Relaxed structures: Pm-3m MgAu(111) on C2/c LaNbO4(22-1)

6 cells of MgAu(111) on 2 of LaNbO4(22-1), with [1-21] along [102]; the film is strained by +0.5% and −3.1% in the plane and +1.1% along its normal. The learned potential PET-MAD placed the film on the substrate, for up to three pairs of terminations. DFT then relaxed up to 6 Å on each side of the interface, with the rest of the substrate held and the rest of the film rigid, and the same atoms of each slab alone.

The interface (42 Au, 24 La, 42 Mg, 24 Nb and 96 O atoms), relaxed in r2SCAN+rVV10:
228
Lattice="-0.2877 7.8739 0 -13.6048 0 0 0 0 46.08" pbc="T T F"
O -11.732 7.774 7.126
O -4.929 7.774 7.126
O -13.308 2.491 8.039
O -6.505 2.491 8.039
O -8.756 0.397 8.208
O -1.953 0.397 8.208
O -9.066 3.755 8.36
O -2.263 3.755 8.36
Nb -8.138 2.11 8.734
Nb -1.336 2.11 8.734
La -11.437 3.86 8.819
La -4.635 3.86 8.819
Nb -11.366 7.867 8.819
Nb -4.564 7.867 8.819
La -8.156 6.08 8.855
La -1.353 6.08 8.855
O -10.511 6.147 9.217
O -3.709 6.147 9.217
O -10.685 1.815 9.495
O -3.883 1.815 9.495
O -13.109 7.464 9.518
O -6.306 7.464 9.518
O -13.428 4.456 10.118
O -6.626 4.456 10.118
O -7.91 1.825 10.56
O -1.108 1.825 10.56
O -10.871 4.317 11.148
O -4.069 4.317 11.148
O -8.572 6.434 11.102
O -1.769 6.434 11.102
O -11.101 7.765 11.482
O -4.299 7.765 11.482
Nb -10.306 6.074 11.727
Nb -3.504 6.074 11.727
La -13.299 0.206 11.815
La -6.497 0.206 11.815
La -9.905 2.14 11.914
La -3.103 2.14 11.914
Nb -13.236 4.144 11.949
Nb -6.434 4.144 11.949
O -12.411 2.456 12.331
O -5.608 2.456 12.331
O -12.657 5.864 12.532
O -5.854 5.864 12.532
O -8.159 3.862 12.552
O -1.357 3.862 12.552
O -8.472 0.619 13.245
O -1.669 0.619 13.245
O -10.069 5.842 13.544
O -3.267 5.842 13.544
O -10.392 2.645 14.235
O -3.59 2.645 14.235
O -12.681 0.578 14.251
O -5.879 0.578 14.251
O -12.95 4.026 14.476
O -6.148 4.026 14.476
Nb -12.127 2.327 14.803
Nb -5.325 2.327 14.803
La -8.636 4.301 14.905
La -1.834 4.301 14.905
La -12.018 6.273 14.964
La -5.215 6.273 14.964
Nb -8.239 0.374 15.067
Nb -1.437 0.374 15.067
O -7.704 6.549 15.394
O -0.902 6.549 15.394
O -9.974 0.056 15.635
O -3.172 0.056 15.635
O -7.685 2.123 15.618
O -0.883 2.123 15.618
O -10.585 4.733 16.325
O -3.783 4.733 16.325
O -11.895 2.082 16.624
O -5.093 2.082 16.624
O -7.993 4.692 17.332
O -1.19 4.692 17.332
O -12.506 6.758 17.315
O -5.704 6.758 17.315
O -7.974 0.266 17.556
O -1.171 0.266 17.556
Nb -7.438 6.441 17.883
Nb -0.636 6.441 17.883
La -10.463 0.541 17.986
La -3.66 0.541 17.986
La -7.041 2.513 18.044
La -0.239 2.513 18.044
Nb -10.353 4.487 18.147
Nb -3.551 4.487 18.147
O -9.53 2.789 18.474
O -2.728 2.789 18.474
O -12.088 4.17 18.715
O -5.285 4.17 18.715
O -9.799 6.236 18.698
O -2.996 6.236 18.698
O -12.411 0.972 19.406
O -5.609 0.972 19.406
O -7.206 6.195 19.705
O -0.404 6.195 19.705
O -9.836 0.946 20.444
O -2.989 0.948 20.408
O -7.523 2.944 20.439
O -0.728 2.996 20.401
O -3.288 4.372 20.648
O -10.07 4.356 20.65
Nb -2.454 2.68 20.987
La -12.562 4.643 21.043
Nb -9.255 2.664 21.051
La -5.787 4.642 21.074
La -9.155 6.625 21.119
La -2.341 6.646 21.083
Nb -12.178 0.74 21.233
Nb -5.412 0.729 21.236
O -11.662 6.889 21.544
O -4.848 6.911 21.516
O -7.13 0.395 21.84
O -0.308 0.434 21.808
O -11.636 2.491 21.792
O -4.792 2.463 21.786
O -0.927 5.099 22.44
O -7.829 4.961 22.486
O -2.21 2.449 22.828
O -9.076 2.348 22.875
O -9.623 7.156 23.419
O -2.78 7.245 23.387
O -11.917 4.955 23.457
O -5.147 5.06 23.485
O -11.93 0.649 23.656
O -5.199 0.582 23.694
Nb -11.389 6.781 23.931
Nb -4.524 6.832 23.952
La -0.755 0.819 24.182
La -11.141 2.871 24.24
La -4.146 2.956 24.166
La -7.553 0.747 24.278
Nb -7.583 4.562 24.28
Nb -0.742 4.88 24.263
O -6.541 2.998 24.532
O -13.636 3.161 24.76
O -13.624 6.546 24.836
O -2.478 4.761 24.871
O -7.238 6.261 25.048
O -9.122 3.913 25.127
O -11.041 6.619 25.667
O -4.252 6.838 25.708
Mg -2.986 5.709 26.67
Au -2.859 1.596 26.799
Mg -12.602 6.743 26.805
Mg -0.48 2.884 26.85
Mg -9.346 2.95 27.014
Mg -7.359 6.368 27.034
Mg -5.417 2.695 27.183
Au -11.779 1.593 27.352
Au -7.407 1.116 27.693
Au -0.766 5.254 28.07
Au -5.202 5.157 28.154
Au -9.68 5.369 28.184
Mg -0.729 0.238 28.548
Mg -4.887 0.073 28.645
Mg -9.712 0.158 28.678
Mg -11.964 3.986 28.738
Mg -2.936 3.634 28.789
Mg -7.459 3.936 29.005
Au -3.01 6.481 29.611
Au -12.176 6.63 29.618
Au -0.617 2.697 29.844
Au -7.512 6.684 29.797
Au -9.758 2.696 29.874
Au -5.17 2.57 29.951
Mg -11.979 1.324 30.636
Mg -2.859 1.238 30.731
Mg -7.478 1.347 30.728
Mg -5.275 5.312 30.841
Mg -0.757 5.311 30.816
Mg -9.853 5.353 30.835
Au -0.585 0.032 31.562
Au -12.077 3.938 31.636
Au -2.994 3.932 31.648
Au -9.724 0.066 31.653
Au -5.159 0.064 31.655
Au -7.553 3.981 31.731
Mg -9.787 2.661 32.675
Mg -5.252 2.661 32.675
Mg -0.717 2.661 32.675
Mg -12.198 6.598 32.675
Mg -7.664 6.598 32.675
Mg -3.129 6.598 32.675
Au -12.007 1.349 33.625
Au -7.472 1.349 33.625
Au -2.937 1.349 33.625
Au -9.883 5.286 33.625
Au -5.348 5.286 33.625
Au -0.813 5.286 33.625
Mg -9.73 0.033 34.587
Mg -5.195 0.033 34.587
Mg -0.66 0.033 34.587
Mg -12.142 3.97 34.587
Mg -7.607 3.97 34.587
Mg -3.072 3.97 34.587
Au -9.853 2.657 35.522
Au -5.318 2.657 35.522
Au -0.783 2.657 35.522
Au -12.264 6.594 35.522
Au -7.729 6.594 35.522
Au -3.195 6.594 35.522
Mg -12.101 1.342 36.404
Mg -7.566 1.342 36.404
Mg -3.031 1.342 36.404
Mg -9.977 5.279 36.404
Mg -5.442 5.279 36.404
Mg -0.907 5.279 36.404
Au -9.825 0.026 37.483
Au -5.29 0.026 37.483
Au -0.755 0.026 37.483
Au -12.237 3.963 37.483
Au -7.702 3.963 37.483
Au -3.167 3.963 37.483
Mg -9.93 2.652 38.418
Mg -5.396 2.652 38.418
Mg -0.861 2.652 38.418
Mg -12.342 6.59 38.418
Mg -7.807 6.59 38.418
Mg -3.272 6.59 38.418
Au -12.177 1.339 39.039
Au -7.642 1.339 39.039
Au -3.107 1.339 39.039
Au -10.053 5.276 39.039
Au -5.519 5.276 39.039
Au -0.984 5.276 39.039

The strained slab of Pm-3m MgAu(111) alone (42 Au and 42 Mg atoms), relaxed in r2SCAN+rVV10:
84
Lattice="-0.2877 7.8739 0 -13.6048 0 0 0 0 25.6" pbc="T T F"
Mg -9.646 2.65 6.792
Mg -5.112 2.651 6.792
Mg -0.577 2.651 6.792
Mg -12.059 6.587 6.792
Mg -7.523 6.587 6.792
Mg -2.988 6.587 6.792
Au -11.884 1.341 7.649
Au -2.814 1.341 7.648
Au -9.76 5.278 7.648
Au -5.225 5.278 7.649
Au -7.349 1.341 7.65
Au -0.69 5.278 7.651
Mg -9.588 0.025 8.56
Mg -5.052 0.025 8.561
Mg -0.518 0.026 8.561
Mg -11.998 3.962 8.56
Mg -7.464 3.962 8.561
Mg -2.929 3.962 8.561
Au -9.706 2.658 9.606
Au -5.17 2.658 9.605
Au -0.635 2.659 9.605
Au -12.117 6.595 9.605
Au -7.581 6.596 9.605
Au -3.046 6.595 9.605
Mg -11.96 1.339 10.518
Mg -7.425 1.34 10.519
Mg -2.889 1.339 10.518
Mg -9.835 5.277 10.518
Mg -5.301 5.277 10.518
Mg -0.766 5.277 10.519
Au -9.681 0.016 11.452
Au -5.146 0.016 11.452
Au -0.611 0.016 11.454
Au -12.091 3.953 11.451
Au -7.557 3.953 11.453
Au -3.022 3.952 11.452
Mg -9.791 2.64 12.437
Mg -5.256 2.64 12.437
Mg -0.721 2.64 12.437
Mg -12.202 6.577 12.437
Mg -7.667 6.577 12.437
Mg -3.132 6.577 12.437
Au -12.011 1.328 13.386
Au -7.476 1.328 13.386
Au -2.941 1.328 13.386
Au -9.887 5.265 13.386
Au -5.352 5.265 13.386
Au -0.817 5.265 13.386
Mg -9.734 0.013 14.348
Mg -5.199 0.013 14.348
Mg -0.664 0.013 14.348
Mg -12.146 3.95 14.348
Mg -7.611 3.95 14.348
Mg -3.076 3.95 14.348
Au -9.857 2.637 15.283
Au -5.322 2.637 15.283
Au -0.787 2.637 15.283
Au -12.268 6.574 15.283
Au -7.733 6.574 15.283
Au -3.198 6.574 15.283
Mg -12.104 1.322 16.165
Mg -7.569 1.322 16.165
Mg -3.035 1.322 16.165
Mg -9.981 5.259 16.165
Mg -5.446 5.259 16.165
Mg -0.911 5.259 16.165
Au -9.829 0.006 17.244
Au -5.294 0.006 17.244
Au -0.759 0.006 17.244
Au -12.24 3.942 17.244
Au -7.705 3.942 17.244
Au -3.171 3.942 17.244
Mg -9.934 2.632 18.179
Mg -5.399 2.632 18.179
Mg -0.864 2.632 18.179
Mg -12.345 6.569 18.179
Mg -7.811 6.569 18.179
Mg -3.276 6.569 18.179
Au -12.181 1.318 18.8
Au -7.646 1.318 18.8
Au -3.111 1.318 18.8
Au -10.057 5.255 18.8
Au -5.522 5.255 18.8
Au -0.987 5.255 18.8

The interface (42 Au, 24 La, 42 Mg, 24 Nb and 96 O atoms), relaxed in r2SCAN+rVV10:
228
Lattice="-0.2877 7.8739 0 -13.6048 0 0 0 0 46.08" pbc="T T F"
O -11.732 7.774 7.037
O -4.929 7.774 7.037
O -13.308 2.491 7.95
O -6.505 2.491 7.95
O -8.756 0.397 8.119
O -1.953 0.397 8.119
O -9.066 3.755 8.271
O -2.263 3.755 8.271
Nb -8.138 2.11 8.645
Nb -1.336 2.11 8.645
La -11.437 3.86 8.73
La -4.635 3.86 8.73
Nb -11.366 7.867 8.729
Nb -4.564 7.867 8.729
La -8.156 6.08 8.765
La -1.353 6.08 8.765
O -10.511 6.147 9.128
O -3.709 6.147 9.128
O -10.685 1.815 9.405
O -3.883 1.815 9.405
O -13.109 7.464 9.428
O -6.306 7.464 9.428
O -13.428 4.456 10.028
O -6.626 4.456 10.028
O -7.91 1.825 10.471
O -1.108 1.825 10.471
O -8.572 6.434 11.013
O -1.769 6.434 11.013
O -10.871 4.317 11.059
O -4.069 4.317 11.059
O -11.101 7.765 11.393
O -4.299 7.765 11.393
Nb -10.306 6.074 11.637
Nb -3.504 6.074 11.637
La -13.299 0.206 11.726
La -6.497 0.206 11.726
La -9.905 2.14 11.824
La -3.103 2.14 11.824
Nb -13.236 4.144 11.86
Nb -6.434 4.144 11.86
O -12.411 2.456 12.241
O -5.608 2.456 12.241
O -12.657 5.864 12.443
O -5.854 5.864 12.443
O -8.159 3.862 12.463
O -1.357 3.862 12.463
O -8.472 0.619 13.156
O -1.669 0.619 13.156
O -10.069 5.842 13.455
O -3.267 5.842 13.455
O -10.392 2.645 14.145
O -3.59 2.645 14.145
O -12.681 0.578 14.162
O -5.879 0.578 14.162
O -12.95 4.026 14.386
O -6.148 4.026 14.386
Nb -12.127 2.327 14.713
Nb -5.325 2.327 14.713
La -8.636 4.301 14.816
La -1.834 4.301 14.816
La -12.018 6.273 14.875
La -5.215 6.273 14.875
Nb -8.239 0.374 14.977
Nb -1.437 0.374 14.977
O -7.704 6.549 15.304
O -0.902 6.549 15.304
O -9.974 0.056 15.546
O -3.172 0.056 15.546
O -7.685 2.123 15.529
O -0.883 2.123 15.529
O -10.585 4.733 16.236
O -3.783 4.733 16.236
O -11.895 2.082 16.535
O -5.093 2.082 16.535
O -7.993 4.692 17.243
O -1.19 4.692 17.243
O -12.506 6.758 17.226
O -5.704 6.758 17.226
O -7.974 0.266 17.467
O -1.171 0.266 17.467
Nb -7.438 6.441 17.794
Nb -0.636 6.441 17.794
La -10.463 0.541 17.896
La -3.66 0.541 17.896
La -7.041 2.513 17.955
La -0.239 2.513 17.955
Nb -10.353 4.487 18.058
Nb -3.551 4.487 18.058
O -9.53 2.789 18.385
O -2.728 2.789 18.385
O -12.088 4.17 18.626
O -5.285 4.17 18.626
O -9.799 6.236 18.609
O -2.996 6.236 18.609
O -12.411 0.972 19.317
O -5.609 0.972 19.317
O -7.206 6.195 19.615
O -0.404 6.195 19.615
O -3.028 0.937 20.34
O -7.523 2.924 20.323
O -0.726 2.951 20.348
O -9.828 0.957 20.36
O -10.089 4.346 20.567
O -3.269 4.358 20.554
Nb -2.461 2.662 20.934
La -5.767 4.64 20.943
Nb -9.241 2.674 20.963
La -12.573 4.635 20.98
La -9.155 6.627 21.021
La -2.376 6.627 21.044
Nb -12.168 0.722 21.138
Nb -5.404 0.743 21.148
O -11.643 6.894 21.441
O -4.886 6.912 21.478
O -0.297 0.384 21.739
O -11.611 2.449 21.75
O -4.835 2.479 21.717
O -7.128 0.419 21.751
O -7.783 4.952 22.234
O -0.958 5.089 22.349
O -9.034 2.397 22.803
O -2.285 2.359 22.761
O -5.094 4.94 23.314
O -9.625 7.216 23.349
O -11.949 5.032 23.417
O -2.896 7.161 23.402
O -5.141 0.665 23.649
O -11.959 0.55 23.68
Nb -4.676 6.758 23.905
Nb -11.327 6.774 23.97
La -0.753 0.744 24.07
La -7.544 0.782 24.138
La -4.263 2.936 24.144
Nb -0.733 4.685 24.144
Nb -7.64 4.766 24.082
La -11.044 2.911 24.174
O -13.469 3.01 24.315
O -6.944 6.476 24.476
O -9.356 4.609 24.602
O -6.774 3.149 24.748
O -2.405 4.322 24.781
O -13.829 6.349 24.962
O -4.431 6.544 25.66
O -11.016 6.758 25.743
Au -9.33 1.656 26.803
Mg -7.031 3.061 26.873
Au -4.922 1.437 27
Au -11.723 4.697 27.027
Mg -13.802 6.473 26.997
Au -7.535 5.666 27.12
Au -0.495 1.197 27.158
Au -2.627 5.196 27.211
Mg -9.955 6.863 27.405
Mg -5.05 6.596 27.511
Mg -11.777 2.305 27.835
Mg -2.698 2.593 27.788
Au -7.198 0.325 28.355
Au -9.436 3.993 28.591
Au -5.029 4.01 28.622
Au -0.445 3.95 28.577
Au -2.872 7.822 28.713
Au -12.085 7.757 28.901
Mg -9.461 1.333 29.624
Mg -4.897 1.29 29.676
Mg -11.812 5.126 29.68
Mg -7.28 5.35 29.678
Mg -0.418 1.351 29.796
Mg -2.747 5.211 29.755
Au -7.196 2.658 30.327
Au -9.623 6.581 30.439
Au -0.51 6.542 30.559
Au -5.05 6.576 30.573
Au -11.719 2.54 30.688
Au -2.712 2.602 30.674
Mg -7.108 0.036 31.46
Mg -9.458 3.919 31.492
Mg -5.012 3.904 31.522
Mg -0.428 3.919 31.531
Mg -11.886 7.806 31.632
Mg -2.823 7.828 31.569
Au -9.373 1.27 32.527
Au -4.838 1.27 32.527
Au -0.304 1.27 32.527
Au -11.785 5.207 32.527
Au -7.25 5.207 32.527
Au -2.715 5.207 32.527
Mg -11.689 2.582 33.477
Mg -7.154 2.582 33.477
Mg -2.619 2.582 33.477
Mg -9.565 6.519 33.477
Mg -5.03 6.519 33.477
Mg -0.495 6.519 33.477
Au -9.441 3.897 34.432
Au -4.906 3.897 34.432
Au -0.371 3.897 34.432
Au -11.853 7.834 34.432
Au -7.318 7.834 34.432
Au -2.783 7.834 34.432
Mg -9.317 1.275 35.376
Mg -4.782 1.275 35.376
Mg -0.247 1.275 35.376
Mg -11.728 5.212 35.376
Mg -7.193 5.212 35.376
Mg -2.658 5.212 35.376
Au -11.606 2.59 36.284
Au -7.071 2.59 36.284
Au -2.536 2.59 36.284
Au -9.482 6.527 36.284
Au -4.947 6.527 36.284
Au -0.412 6.527 36.284
Mg -9.369 3.904 37.309
Mg -4.834 3.904 37.309
Mg -0.299 3.904 37.309
Mg -11.78 7.84 37.309
Mg -7.245 7.84 37.309
Mg -2.711 7.84 37.309
Au -9.253 1.281 38.213
Au -4.718 1.281 38.213
Au -0.183 1.281 38.213
Au -11.664 5.218 38.213
Au -7.129 5.218 38.213
Au -2.594 5.218 38.213
Mg -11.549 2.596 39.108
Mg -7.014 2.596 39.108
Mg -2.479 2.596 39.108
Mg -9.425 6.533 39.108
Mg -4.89 6.533 39.108
Mg -0.355 6.533 39.108

The strained slab of Pm-3m MgAu(111) alone (42 Au and 42 Mg atoms), relaxed in r2SCAN+rVV10:
84
Lattice="-0.2877 7.8739 0 -13.6048 0 0 0 0 25.6" pbc="T T F"
Au -4.964 1.249 6.81
Au -9.498 1.25 6.811
Au -0.43 1.253 6.809
Au -11.909 5.186 6.811
Au -7.374 5.187 6.811
Au -2.837 5.188 6.812
Mg -11.79 2.571 7.311
Mg -7.253 2.573 7.311
Mg -2.722 2.573 7.311
Mg -9.666 6.51 7.309
Mg -5.13 6.509 7.31
Mg -0.593 6.514 7.31
Au -9.573 3.899 8.302
Au -5.037 3.9 8.306
Au -0.504 3.901 8.299
Au -11.982 7.836 8.31
Au -7.449 7.835 8.305
Au -2.914 7.836 8.304
Mg -9.435 1.268 9.417
Mg -4.903 1.266 9.416
Mg -0.368 1.269 9.415
Mg -11.849 5.201 9.416
Mg -7.315 5.203 9.416
Mg -2.778 5.204 9.417
Au -11.726 2.574 10.272
Au -7.19 2.576 10.273
Au -2.657 2.576 10.272
Au -9.604 6.513 10.271
Au -5.069 6.513 10.271
Au -0.532 6.515 10.271
Mg -9.494 3.879 11.232
Mg -4.959 3.879 11.232
Mg -0.424 3.879 11.231
Mg -11.905 7.815 11.233
Mg -7.371 7.815 11.232
Mg -2.835 7.815 11.232
Au -9.37 1.244 12.221
Au -4.835 1.244 12.221
Au -0.3 1.244 12.221
Au -11.781 5.181 12.221
Au -7.247 5.181 12.221
Au -2.712 5.181 12.221
Mg -11.686 2.556 13.17
Mg -7.151 2.556 13.17
Mg -2.616 2.556 13.17
Mg -9.562 6.493 13.17
Mg -5.027 6.493 13.17
Mg -0.492 6.493 13.17
Au -9.438 3.871 14.126
Au -4.903 3.871 14.126
Au -0.368 3.871 14.126
Au -11.85 7.808 14.126
Au -7.315 7.808 14.126
Au -2.78 7.808 14.126
Mg -9.313 1.249 15.069
Mg -4.779 1.249 15.069
Mg -0.244 1.249 15.069
Mg -11.725 5.186 15.069
Mg -7.19 5.186 15.069
Mg -2.655 5.186 15.069
Au -11.603 2.564 15.977
Au -7.068 2.564 15.977
Au -2.533 2.564 15.977
Au -9.479 6.501 15.977
Au -4.944 6.501 15.977
Au -0.409 6.501 15.977
Mg -9.366 3.877 17.002
Mg -4.831 3.877 17.002
Mg -0.296 3.877 17.002
Mg -11.777 7.814 17.002
Mg -7.242 7.814 17.002
Mg -2.707 7.814 17.002
Au -9.25 1.255 17.907
Au -4.715 1.255 17.907
Au -0.18 1.255 17.907
Au -11.661 5.192 17.907
Au -7.126 5.192 17.907
Au -2.591 5.192 17.907
Mg -11.546 2.57 18.801
Mg -7.011 2.57 18.801
Mg -2.476 2.57 18.801
Mg -9.422 6.507 18.801
Mg -4.887 6.507 18.801
Mg -0.352 6.507 18.801
